Relaxed structures: amorphous SiO2/HfO2 with an oxide layer of 75% W and 25% Ti

Each slab has the added oxide between SiO2 below and HfO2 above. Learned potentials melted, quenched and relaxed it. DFT then relaxed only its middle, for up to 12 steps.

A slab (Hf24O118Si24Ti2W6), relaxed in r2SCAN:
174
Lattice="10.5 0 0 0 10.5 0 0 0 30" pbc="T T F"
O 1.272 0.677 5.147
O 3.287 2.171 5.114
O 3.533 9.895 5.058
O 3.229 7.18 5.408
O 9.991 2.781 5.501
O 2.45 4.68 5.625
Si 2.821 0.724 5.661
O 5.011 3.895 5.802
O 9.232 0.253 5.85
Si 0.002 1.269 5.908
O 7.404 2.807 5.958
Si 3.462 3.5 6.021
Si 3.416 8.642 6.089
Si 2.376 6.126 6.319
Si 8.826 3.444 6.429
O 8.62 5.064 6.528
O 0.836 6.633 6.481
Si 6.089 3.212 6.805
O 1.993 8.897 6.885
O 4.726 8.61 7.022
O 7.237 9.408 6.976
Si 8.752 9.887 7.15
O 6.768 6.92 7.222
O 3.221 0.674 7.268
O 9.786 8.64 7.322
Si 0.744 7.982 7.411
O 0.48 1.343 7.468
O 5.498 1.942 7.628
O 3.233 3.182 7.62
Si 7.53 5.58 7.644
Si 6.188 8.374 7.64
O 3.021 6.167 7.834
O 6.457 4.384 7.857
O 9.069 2.975 7.971
Si 3.953 1.817 8.169
O 8.807 0.345 8.469
Si 9.789 1.639 8.528
O 1.212 7.612 8.966
O 8.261 5.919 9.104
O 6.102 8.52 9.235
Si 2.526 6.664 9.272
O 3.668 1.482 9.668
O 3.849 7.282 9.992
O 9.883 1.851 10.135
O 2.063 5.403 10.123
Si 5.354 7.7 10.407
Si 7.996 6.262 10.668
O 1.862 2.87 10.896
O 6.386 6.503 10.851
Si 3.432 2.068 11.181
Si 2.476 4.302 11.22
O 8.764 7.676 11.186
O 7.391 1.649 11.36
O 3.986 3.681 11.398
Si 9.011 1.538 11.46
O 8.59 5.1 11.646
O 5.192 8.706 11.646
O 4.833 1.274 11.748
O 9.262 10.447 11.858
O 2.54 1.05 12.224
O 0.991 9.326 12.244
W 9.756 8.694 12.415
Si 6.197 1.534 12.458
O 9.342 2.687 12.593
O 2.071 5.074 12.587
Si 9.007 4.242 12.976
O 0.206 7.101 12.952
Si 4.807 8.507 13.18
Ti 2.163 10.277 13.295
O 5.969 2.837 13.39
Si 1.012 5.806 13.519
O 4.006 7.122 13.473
O 6.653 0.406 13.597
O 3.848 9.689 13.687
O 10.298 4.784 13.788
O 6.19 8.402 14.032
O 8.952 8.911 13.953
O 7.824 4.446 14.076
Si 6.378 3.884 14.496
O 5.247 5.093 14.521
O 1.279 0.826 14.65
O 1.997 6.173 14.828
O 1.561 8.771 14.873
W 3.885 6.17 15.121
W 6.909 9.794 15.092
O 1.742 3.477 15.332
O 8.048 0.556 15.894
W 1.448 1.954 16.009
O 6.365 3.291 15.999
O 4.545 7.513 16.111
O 5.486 10.133 16.122
O 10.228 6.876 16.359
W 0.761 8.37 16.352
O 7.338 8.478 16.393
O 3.625 5.144 16.614
O 10.237 9.754 16.68
O 10.455 1.956 17.028
O 2.878 1.515 17.051
O 8.455 4.818 17.16
Hf 8.923 0.69 17.634
O 1.273 5.08 17.568
Hf 5.711 8.577 17.577
O 1.987 8.358 17.687
W 10.027 5.44 17.821
Hf 6.814 3.627 17.851
O 8.286 2.339 18.575
O 5.288 4.675 18.622
Hf 3.267 5.171 18.59
O 7.193 10.021 18.719
O 5.564 2.076 18.81
O 4.391 7.206 18.821
Hf 3.585 1.408 18.925
O 6.939 7.376 18.935
O 4.536 9.925 18.878
O 9.732 6.889 18.977
O 10.047 4.151 19.085
O 9.63 9.959 19.128
O 3.231 3.33 19.431
Hf 2.935 8.575 19.55
O 2.072 0.19 19.637
Ti 8.201 8.607 19.625
O 2.105 6.408 19.8
O 7.162 4.246 20.119
Hf 8.849 3.239 20.487
Hf 5.377 3.385 20.525
Hf 5.614 6.966 20.55
Hf 6.085 0.219 20.56
Hf 0.363 6.76 20.729
Hf 0.369 10.304 20.661
O 1.465 8.562 20.883
O 4.422 1.456 21.006
O 7.114 1.772 20.973
O 6.954 8.794 20.957
O 9.845 1.536 21.084
O 4.591 5.238 21.067
O 4.324 8.413 21.09
O 9.538 8.466 21.09
O 9.639 5.132 21.215
O 5.638 6.835 22.749
O 0.39 3.328 22.769
O 5.637 3.333 22.753
O 0.389 6.83 22.77
O 0.388 10.326 22.767
O 5.636 10.336 22.753
O 3.109 6.833 22.947
O 3.109 10.33 22.948
O 3.112 3.333 22.951
O 8.363 3.336 22.958
O 8.366 6.838 22.958
O 8.362 10.339 22.959
Hf 4.229 1.583 23.234
Hf 4.228 5.085 23.233
Hf 4.228 8.583 23.231
Hf 9.48 1.586 23.253
Hf 9.48 5.086 23.254
Hf 9.48 8.588 23.252
Hf 1.649 3.33 24.348
Hf 6.89 3.337 24.341
Hf 1.648 6.831 24.348
Hf 6.89 6.838 24.338
Hf 1.647 10.329 24.347
Hf 6.888 10.338 24.341
O 0.357 1.58 24.722
O 5.598 1.589 24.709
O 0.352 5.078 24.727
O 5.597 5.09 24.708
O 0.353 8.586 24.726
O 5.597 8.587 24.705
O 2.799 1.579 24.766
O 8.04 1.589 24.776
O 2.795 5.084 24.766
O 8.037 5.088 24.771
O 2.796 8.578 24.766
O 8.037 8.589 24.772

A slab (Hf24O118Si24Ti2W6), relaxed in r2SCAN:
174
Lattice="10.5 0 0 0 10.5 0 0 0 30" pbc="T T F"
O 6.418 1.572 5.14
O 4.098 6.416 5.141
O 6.151 4.342 5.166
O 1.29 6.825 5.185
O 8.534 3.008 5.313
O 9.166 7.465 5.285
O 7.341 9.453 5.447
O 0.769 2.7 5.712
Si 6.956 3.012 5.709
O 6.619 6.899 5.717
O 4.811 10.078 5.705
O 10.021 4.987 5.775
Si 5.498 5.743 5.773
Si 6.309 0.128 5.899
Si 10.364 6.546 5.915
Si 2.75 7.057 5.88
Si 7.791 7.989 6
Si 9.867 3.431 6.12
O 2.774 8.665 6.111
O 2.642 0.963 6.17
Si 3.431 10.082 6.534
Si 2.055 2.389 6.668
O 3.116 3.634 6.688
O 6.863 2.955 7.342
O 5.06 5.32 7.28
O 2.64 6.227 7.274
O 6.517 0.387 7.484
O 10.346 6.828 7.526
Si 3.524 4.917 7.633
O 8.091 8.083 7.607
O 9.66 3.035 7.695
O 3.594 10.123 8.14
O 1.585 2.335 8.226
Si 6.589 1.735 8.37
Si 9.029 7.041 8.446
O 8.13 5.674 8.62
Si 0.189 2.783 8.921
O 5.194 2.059 9.127
O 3.324 4.609 9.185
O 7.653 1.362 9.539
Si 3.923 9.64 9.63
O 0.125 4.145 9.829
O 10.359 1.562 9.922
O 9.533 7.529 9.896
O 2.953 8.382 9.866
O 5.362 8.913 9.875
O 5.791 4.838 9.991
Si 7.28 5.44 10.022
Si 4.258 4.714 10.492
O 3.775 0.467 10.598
Si 4.745 1.794 10.672
O 7.055 6.93 10.683
O 1.355 6.656 10.764
O 8.151 4.332 10.852
Si 7.459 0.686 11.018
Si 6.384 8.363 11.007
Si 2.735 7.372 11.108
O 7.45 9.561 11.063
O 4.14 3.227 11.221
Si 9.755 4.291 11.215
Si 10.382 7.118 11.215
O 3.808 6.11 11.277
O 6.045 1.319 11.547
Si 10.241 1.458 11.536
O 8.741 1.009 11.928
O 9.888 5.744 11.938
O 0.854 0.366 11.997
O 10.272 3.016 12.1
O 10.421 8.406 12.189
O 2.494 8.472 12.317
O 5.618 8.131 12.471
Si 1.148 9.384 12.673
O 7.532 9.155 13.895
O 1.246 9.729 14.227
W 5.85 8.106 14.339
O 7.304 1.474 14.462
O 0.457 7.239 14.77
O 4.265 7.546 14.969
O 6.85 6.846 15.125
W 7.566 10.47 15.197
O 5.733 9.61 15.394
O 1.158 4.63 15.527
O 9.334 10.273 15.517
Hf 0.497 9.231 15.957
O 2.931 2.089 16.129
O 3.578 5.229 16.144
W 0.227 6.074 16.055
O 8.992 5.551 16.248
O 2.606 9.043 16.613
W 2.704 3.778 16.805
Ti 7.267 6.101 16.963
Hf 3.504 7.201 16.973
O 7.276 0.231 17.103
O 10.097 7.764 17.121
Ti 2.835 0.411 17.156
O 0.882 0.189 17.306
O 6.539 4.594 17.421
O 1.559 6.451 17.391
O 5.569 7.2 17.399
O 4.74 0.288 17.555
O 1.209 3.687 17.798
O 3.805 3.665 18.223
W 6.234 0.533 18.582
O 7.266 2.179 18.636
O 7.564 6.899 18.634
O 2.562 1.027 18.821
O 3.848 6.254 18.825
O 4.121 8.648 18.949
Hf 5.832 3.679 19.127
O 9.515 5.49 19.112
Hf 0.054 7.373 19.122
O 6.503 9.2 19.111
O 9.496 9.257 19.128
O 10.092 2.101 19.313
W 5.564 7.423 19.324
Hf 0.497 0.227 19.441
O 5.05 1.823 19.432
Hf 0.386 4.064 19.616
O 1.453 8.767 19.571
O 5.902 5.63 19.878
O 1.359 5.958 20.076
O 7.158 0.507 20.424
Hf 8.461 2.115 20.538
O 2.065 3.571 20.542
Hf 3.307 1.921 20.581
O 7.282 3.806 20.559
Hf 3.213 5.417 20.561
Hf 8.01 5.763 20.551
Hf 8.16 9.185 20.605
Hf 3.105 9.207 20.655
O 6.842 7.561 20.885
O 1.823 0.403 20.985
O 4.472 3.766 20.992
O 9.461 7.367 20.965
O 4.378 0.18 21.12
O 9.584 0.302 21.106
O 4.197 7.34 21.058
O 9.65 3.829 21.168
O 3.188 2.059 22.722
O 8.438 2.059 22.725
O 3.188 5.561 22.723
O 8.438 5.56 22.725
O 3.188 9.059 22.722
O 8.438 9.057 22.724
O 0.465 2.056 22.925
O 5.717 2.058 22.92
O 0.466 5.556 22.923
O 5.717 5.557 22.919
O 0.466 9.057 22.922
O 5.716 9.059 22.919
Hf 4.605 0.309 23.207
Hf 9.855 0.304 23.209
Hf 4.605 3.809 23.205
Hf 9.854 3.806 23.21
Hf 4.604 7.308 23.205
Hf 9.853 7.306 23.21
Hf 1.941 2.056 24.309
Hf 7.19 2.057 24.31
Hf 1.941 5.555 24.31
Hf 7.191 5.557 24.31
Hf 1.942 9.055 24.309
Hf 7.189 9.057 24.309
O 0.796 0.305 24.735
O 3.238 0.308 24.679
O 6.045 0.309 24.732
O 8.487 0.307 24.682
O 0.796 3.806 24.738
O 3.236 3.808 24.678
O 6.045 3.809 24.733
O 8.486 3.809 24.683
O 0.797 7.306 24.734
O 3.238 7.308 24.681
O 6.046 7.309 24.731
O 8.487 7.308 24.684

A slab (Hf24O118Si24Ti2W6), relaxed in r2SCAN:
174
Lattice="10.5 0 0 0 10.5 0 0 0 30" pbc="T T F"
O 2.559 4.74 5.101
O 4.433 6.752 5.114
O 5.259 4.156 5.17
O 10.474 4.151 5.438
Si 4.066 5.213 5.548
O 2.59 8.597 5.547
O 5.133 9.379 5.61
O 5.955 1.586 5.655
O 7.864 3.404 5.848
O 10.284 9.016 5.825
Si 6.244 3.152 6.035
Si 4.122 8.143 5.954
Si 1.242 4.993 6.052
O 0.971 6.608 6.084
O 7.634 10.082 6.112
Si 6.064 0.06 6.269
Si 1.165 8.214 6.255
Si 9.262 3.897 6.512
Si 8.955 9.348 6.751
O 3.843 5.244 7.147
O 9.126 5.378 7.154
O 8.441 7.936 7.325
O 5.896 3.523 7.581
O 1.379 4.453 7.604
O 4.256 7.725 7.552
O 9.848 2.943 7.727
O 5.434 0.229 7.769
O 1.408 8.662 7.788
O 6.817 6.023 7.928
Si 8.358 6.497 8.005
O 9.446 10.3 7.965
Si 3.867 6.323 8.341
Si 6.134 4.733 8.642
Si 0.545 3.571 8.701
O 2.573 6.644 9.178
Si 1.724 8.011 9.231
Si 5.573 0.6 9.301
O 4.477 1.825 9.297
O 4.886 5.583 9.321
O 1.707 2.607 9.351
O 7.201 0.615 9.496
O 8.656 6.295 9.533
Si 8.702 10.436 9.534
O 0.373 7.41 9.804
O 0.091 4.633 9.909
O 6.532 3.947 10.002
Si 3.127 2.28 10.118
O 2.414 9.069 10.218
Si 10.056 6.126 10.312
O 8.552 8.986 10.33
O 4.912 10.017 10.323
O 9.585 0.931 10.502
O 3.767 3.553 10.886
Si 3.438 10.024 11.011
O 2.797 1.002 11.069
Si 5.389 3.677 11.174
O 6.893 7.117 11.462
Si 8.343 7.878 11.546
O 9.519 6.704 11.741
O 5.934 2.268 11.776
Si 9.409 1.448 12.061
O 9.093 3.049 12.18
O 5.43 4.934 12.186
O 3.685 9.492 12.537
O 8.057 0.721 12.682
Si 6.332 6.168 12.662
O 2.562 7.015 12.899
O 8.297 8.634 12.97
O 0.054 0.975 13.085
Ti 6.091 1.589 13.472
O 7.586 5.55 13.465
Ti 8.466 3.978 13.647
O 5.358 7.12 13.595
W 3.724 8.002 13.635
O 4.279 1.742 13.715
Si 7.908 9.971 13.77
O 6.351 10.293 14.077
O 7.16 2.862 14.227
O 10.035 4.371 14.518
O 1.902 2.857 14.587
Si 3.155 1.839 14.849
O 8.942 10.023 15.03
Hf 0.278 0.69 15.095
O 2.079 5.529 15.083
O 2.343 0.455 15.167
O 3.202 8.422 15.25
W 1.047 4.3 15.604
O 4.012 2.201 16.158
O 10.207 2.19 16.182
O 8.514 7.072 16.343
O 7.604 1.412 16.419
O 0.498 9.732 16.507
O 8.486 4.141 16.973
O 0.213 5.293 17.047
O 1.942 3.542 17.126
Hf 9.084 9.066 17.1
Hf 2.617 9.726 17.063
W 8.655 2.152 17.544
O 4.627 9.676 17.503
W 8.745 5.828 17.646
O 4.517 4.488 17.666
O 7.24 9.282 17.758
W 3.816 2.95 17.862
O 2.274 8.204 18.173
O 9.323 0.491 18.304
O 2.569 0.811 18.289
O 9.657 7.645 18.387
O 7.243 5.879 18.582
O 5.057 2.054 18.728
O 7.457 2.581 18.776
Hf 1.026 4.408 18.825
W 5.778 9.423 18.897
O 10.085 2.897 19.103
O 9.696 5.437 19.414
O 2.436 5.833 19.366
O 2.718 3.168 19.459
O 5.897 7.786 19.577
O 6.392 0.248 19.898
Hf 2.6 7.961 20.066
O 3.933 9.525 20.086
Hf 2.749 0.738 20.343
O 1.273 9.713 20.276
Hf 9.939 0.4 20.416
Hf 9.659 7.453 20.428
Hf 6.264 2.385 20.45
O 5.057 4.175 20.506
Hf 6.265 5.861 20.529
O 8.982 9.253 20.465
O 7.555 4.196 20.824
Hf 9.487 3.691 20.907
O 0.983 4.306 20.914
Hf 3.114 4.75 20.884
O 0.971 1.59 21.145
O 8.385 1.788 21.092
O 4.247 6.603 21.088
O 1.005 7.184 21.141
O 4.421 1.672 21.173
O 7.954 6.806 21.177
O 2.744 0.278 22.764
O 6.242 0.279 22.763
O 9.745 0.279 22.764
O 2.742 5.529 22.762
O 6.244 5.53 22.762
O 9.745 5.529 22.761
O 2.744 2.804 22.956
O 6.244 2.805 22.958
O 9.741 2.805 22.955
O 2.743 8.056 22.954
O 6.243 8.056 22.957
O 9.743 8.055 22.955
Hf 0.992 1.69 23.245
Hf 4.493 1.689 23.246
Hf 7.992 1.69 23.247
Hf 0.992 6.94 23.244
Hf 4.492 6.941 23.244
Hf 7.992 6.941 23.245
Hf 2.744 4.276 24.345
Hf 6.244 4.276 24.345
Hf 9.743 4.276 24.345
Hf 2.743 9.525 24.346
Hf 6.244 9.526 24.347
Hf 9.744 9.525 24.347
O 0.994 0.32 24.721
O 4.493 0.319 24.722
O 7.993 0.318 24.721
O 0.992 5.57 24.718
O 4.492 5.57 24.718
O 7.995 5.569 24.718
O 0.992 3.129 24.768
O 4.493 3.129 24.771
O 7.992 3.128 24.774
O 0.993 8.378 24.77
O 4.492 8.378 24.77
O 7.994 8.377 24.772

A slab (Hf24O118Si24Ti2W6), relaxed in r2SCAN:
174
Lattice="10.5 0 0 0 10.5 0 0 0 30" pbc="T T F"
O 8.712 0.802 5.106
O 0.924 1.578 5.22
O 3.571 0.845 5.273
O 9.361 3.34 5.348
O 3.072 6.178 5.261
O 2.744 3.464 5.361
O 8.337 8.736 5.547
O 6.132 10.405 5.504
Si 9.87 1.815 5.685
O 0.664 5.128 5.669
O 4.128 8.732 5.731
Si 2.43 1.911 5.79
O 8.807 6.131 5.757
Si 7.721 10.218 5.849
Si 2.249 4.91 5.91
Si 4.583 10.281 6.03
Si 9.651 4.77 6.091
Si 3.612 7.319 6.318
Si 8.448 7.494 6.587
O 4.711 6.505 7.196
O 9.931 1.533 7.289
O 7.008 7.413 7.281
O 2.352 7.602 7.327
O 2.51 1.845 7.417
O 2.392 4.998 7.535
O 7.852 10.403 7.462
O 4.439 0.126 7.633
O 9.295 4.494 7.664
O 9.434 7.773 7.865
O 7.606 2.42 7.958
O 6.715 4.896 8.046
Si 8.604 1.15 8.142
Si 6.062 6.389 8.056
Si 3.667 1.329 8.435
Si 7.96 3.932 8.416
Si 2.115 6.365 8.366
O 4.771 2.489 8.811
O 0.704 6.468 9.128
Si 9.899 7.378 9.317
O 3.135 6.374 9.624
O 5.719 6.91 9.57
O 3.061 0.768 9.772
O 8.526 0.93 9.778
O 8.73 3.757 9.896
O 10.023 8.822 10.071
Si 4.952 3.054 10.289
O 8.89 6.511 10.287
O 5.034 4.649 10.358
Si 4.522 6.17 10.392
O 6.429 2.553 10.793
O 0.915 3.092 10.886
Si 7.792 1.713 11.007
Si 9.843 3.505 11.097
O 3.725 2.724 11.295
Si 9.469 8.841 11.576
Si 2.265 3.155 11.824
O 8.974 2.376 11.901
Si 9.222 6.224 11.875
O 7.915 8.643 11.941
O 9.977 4.826 12.007
O 4.274 6.577 11.958
O 7.117 0.616 12.089
O 10.187 7.5 12.294
O 2.479 4.654 12.407
O 9.992 10.125 12.415
O 7.98 6.187 12.914
O 1.989 2.174 13.108
Si 3.407 5.786 13.093
O 4.232 0.792 13.263
W 5.984 0.322 13.444
O 1.852 10 13.358
Si 2.634 0.839 13.679
Ti 7.564 7.819 13.67
O 5.971 9.111 13.671
O 2.326 6.765 13.833
O 4.436 5.223 14.227
W 0.064 9.707 14.15
O 8.952 8.776 14.49
O 6.652 1.043 14.876
O 10.396 0.668 14.969
O 6.571 7.081 15.002
Si 1.513 7.029 15.181
O 1.052 8.57 15.306
O 2.714 0.911 15.35
O 6.796 3.56 15.378
O 0.048 6.244 15.371
Hf 5.894 5.334 15.533
O 2.702 3.412 16.254
O 2.392 6.544 16.446
O 8.064 5.645 16.61
O 8.759 1.797 16.707
W 7.138 2.305 16.689
W 2.376 1.767 16.92
W 9.725 5.98 17.034
O 4.873 4.769 17.191
O 6.081 0.986 17.393
O 0.383 4.584 17.419
O 0.781 1.216 17.488
Hf 2.801 5.004 17.54
O 10.139 7.572 17.765
O 5.143 7.619 17.855
O 3.521 0.98 17.98
O 7.07 3.34 18.199
O 2.144 3.251 18.787
O 9.24 5.603 19.07
Hf 5.336 0.651 19.224
O 3.837 5.636 19.169
O 1.378 9.441 19.216
O 6.649 9.431 19.17
Hf 5.556 4.422 19.276
O 1.336 6.159 19.297
O 9.407 9.589 19.256
Hf 0.144 0.651 19.363
O 9.736 2.53 19.354
O 4.739 2.597 19.433
O 6.537 6.227 19.377
O 4.208 9.441 19.427
Hf 0.323 4.272 19.541
W 5.584 7.924 19.477
Ti 0.386 7.899 19.586
O 7.033 1.009 20.455
O 1.733 1.026 20.605
Hf 3.097 2.679 20.676
O 7.05 4.197 20.745
Hf 8.128 6.035 20.706
Hf 8.094 9.646 20.708
Hf 8.273 2.597 20.76
Hf 2.788 6.048 20.822
Hf 2.76 9.696 20.752
O 4.418 7.551 21.036
O 9.646 7.692 21.041
O 1.803 7.877 21.039
O 7.099 7.871 20.995
O 1.737 4.255 21.056
O 4.223 0.8 21.166
O 9.511 0.767 21.216
O 9.555 4.343 21.231
O 4.334 4.357 21.205
O 3.177 2.542 22.832
O 8.431 2.56 22.831
O 3.182 6.031 22.838
O 8.434 6.059 22.83
O 8.429 9.549 22.839
O 3.176 9.554 22.841
O 0.454 2.553 23.033
O 5.706 2.551 23.019
O 5.707 6.047 23.021
O 0.461 6.054 23.03
O 0.455 9.55 23.046
O 5.701 9.552 23.035
Hf 4.585 0.802 23.322
Hf 9.842 0.803 23.324
Hf 4.586 4.297 23.316
Hf 9.842 4.306 23.317
Hf 4.593 7.796 23.319
Hf 9.842 7.8 23.329
Hf 1.926 2.549 24.42
Hf 7.17 2.555 24.412
Hf 1.925 6.045 24.422
Hf 7.175 6.05 24.412
Hf 1.926 9.549 24.429
Hf 7.173 9.553 24.42
O 3.216 0.802 24.798
O 6.023 0.808 24.845
O 8.462 0.809 24.786
O 0.772 4.303 24.85
O 3.215 4.288 24.792
O 6.021 4.302 24.841
O 8.462 4.309 24.782
O 3.217 7.792 24.786
O 6.026 7.798 24.843
O 8.465 7.801 24.795
O 0.775 0.803 24.854
O 0.777 7.795 24.859

A slab (Hf24O118Si24Ti2W6), relaxed in r2SCAN:
174
Lattice="10.5 0 0 0 10.5 0 0 0 30" pbc="T T F"
O 4.519 5.859 5.063
O 6.736 7.377 5.202
O 4.384 8.617 5.165
O 4.951 3.143 5.398
O 8.844 5.83 5.541
O 5.227 0.574 5.6
Si 5.155 7.275 5.586
O 8.979 3.137 5.739
O 2.621 10.382 5.852
O 0.638 4.596 5.997
Si 4.517 4.554 6.054
Si 8.043 7.101 6.137
Si 4.161 9.939 6.072
O 8.569 0.456 6.246
O 9.036 8.365 6.199
O 1.422 2.11 6.307
Si 9.541 4.578 6.256
Si 5.426 1.963 6.415
O 3.075 4.313 6.748
Si 8.461 1.982 6.761
Si 1.598 0.597 6.888
Si 1.624 3.633 6.861
O 6.899 2.22 6.98
Si 9.264 9.726 7.036
O 0.322 10.137 7.08
O 5.689 4.797 7.161
O 5.017 7.252 7.213
O 7.51 6.721 7.635
O 4.37 9.854 7.711
O 4.508 1.939 7.769
O 9.303 4.631 7.89
Si 6.006 6.187 7.933
O 9.339 2.092 8.143
O 2.257 0.732 8.366
O 1.1 3.578 8.414
O 8.564 9.489 8.503
Si 3.866 0.668 8.552
Si 10.008 3.449 8.775
O 5.866 6.262 9.53
O 4.165 0.436 10.103
Si 8.731 9.205 10.106
O 9.555 3.628 10.273
O 7.898 7.845 10.423
Si 6.37 7.355 10.621
O 5.487 8.732 10.558
O 10.281 8.986 10.592
O 2.386 8.829 10.954
O 8.191 10.478 10.97
W 4.009 9.576 11.443
Si 0.913 8.486 11.63
Si 9.409 3.647 11.862
O 0.714 6.902 11.885
O 6.113 6.602 12.039
O 8.97 2.163 12.318
Si 8.336 0.669 12.437
O 0.315 4.272 12.365
O 8.275 4.666 12.416
O 3.932 0.271 12.65
O 4.432 8.271 12.791
Si 0.692 5.723 12.999
O 1.079 9.246 13.051
O 6.906 0.661 13.213
O 7.397 8.46 13.43
O 9.341 10.323 13.361
O 2.18 5.617 13.65
W 5.95 7.576 13.662
O 6.364 3.506 13.752
O 0.891 1.338 13.903
Si 7.543 4.6 13.864
Si 0.305 10.302 13.996
O 10.173 6.025 14.218
O 3.481 3.445 14.376
O 6.929 6.007 14.413
Si 6.461 0.253 14.721
Si 2.457 4.568 14.848
O 5.52 9.4 14.815
Ti 5.153 3.113 15.042
O 0.989 3.797 15.124
O 8.598 4.219 15.084
Si 0.804 2.161 15.306
O 4.979 7.102 15.309
O 5.581 1.391 15.429
O 7.808 0.069 15.642
O 0.415 9.925 15.584
O 9.82 1.875 15.958
W 9.888 5.338 16.02
O 2.708 8.379 16.025
O 5.544 4.406 16.182
O 2.841 5.323 16.233
O 1.921 1.618 16.308
O 8.582 6.418 16.532
O 0.605 6.652 16.452
W 4.765 8.529 16.572
Hf 2.064 10.21 16.826
Hf 6.675 5.8 16.914
W 8.95 0.572 17.053
Ti 2.334 6.851 17.071
O 6.512 8.328 17.076
O 4.13 10.152 17.075
O 3.855 3.025 17.358
O 10.386 4.253 17.449
O 9.079 9.345 17.692
O 4.117 7.374 17.796
O 7.663 1.392 17.941
O 7.532 4.378 17.928
O 10.197 1.098 18.459
O 1.578 9.633 18.624
O 6.336 6.565 18.783
O 1.602 6.966 18.85
O 2.215 1.755 18.988
W 3.787 2.878 19.049
Hf 7.477 8.335 18.964
O 5.343 1.746 19.085
Hf 0.435 3.084 19.116
O 9.148 7.023 19.115
Hf 7.069 3.064 19.313
O 2.452 4.206 19.502
Hf 0.068 8.534 19.484
O 5.08 4.191 19.634
O 6.096 9.491 19.618
O 9.025 2.804 19.71
O 8.744 9.493 20.092
O 0.182 4.696 20.389
Hf 1.95 5.908 20.516
Hf 2.108 0.431 20.604
Hf 9.236 0.86 20.595
Hf 8.998 5.768 20.648
Hf 5.689 5.915 20.564
Hf 5.343 0.413 20.669
O 7.347 4.586 20.748
O 3.685 9.837 20.796
O 3.819 6.63 20.95
O 0.432 9.905 20.932
O 7.256 1.554 21.015
O 0.493 1.959 21.032
O 7.315 7.197 21.044
O 3.756 1.949 21.05
O 0.308 7.172 21.072
O 2.086 0.718 22.721
O 5.578 0.716 22.722
O 9.072 0.716 22.723
O 2.082 5.974 22.696
O 5.575 5.97 22.7
O 9.074 5.971 22.697
O 2.082 3.245 22.906
O 5.578 3.242 22.916
O 9.078 3.242 22.911
O 2.084 8.501 22.894
O 5.587 8.499 22.897
O 9.082 8.499 22.895
Hf 0.331 2.13 23.203
Hf 3.829 2.127 23.208
Hf 7.327 2.128 23.209
Hf 0.333 7.385 23.174
Hf 3.834 7.382 23.176
Hf 7.332 7.381 23.178
Hf 2.081 4.723 24.285
Hf 5.578 4.723 24.292
Hf 9.079 4.722 24.287
Hf 2.085 9.96 24.298
Hf 5.585 9.96 24.301
Hf 9.083 9.96 24.3
O 0.329 6.014 24.646
O 0.332 0.756 24.673
O 3.831 0.754 24.682
O 7.327 0.756 24.683
O 0.332 3.575 24.721
O 3.826 3.572 24.728
O 7.33 3.575 24.727
O 3.827 6.014 24.653
O 7.327 6.015 24.655
O 0.334 8.812 24.712
O 3.836 8.81 24.712
O 7.336 8.811 24.717
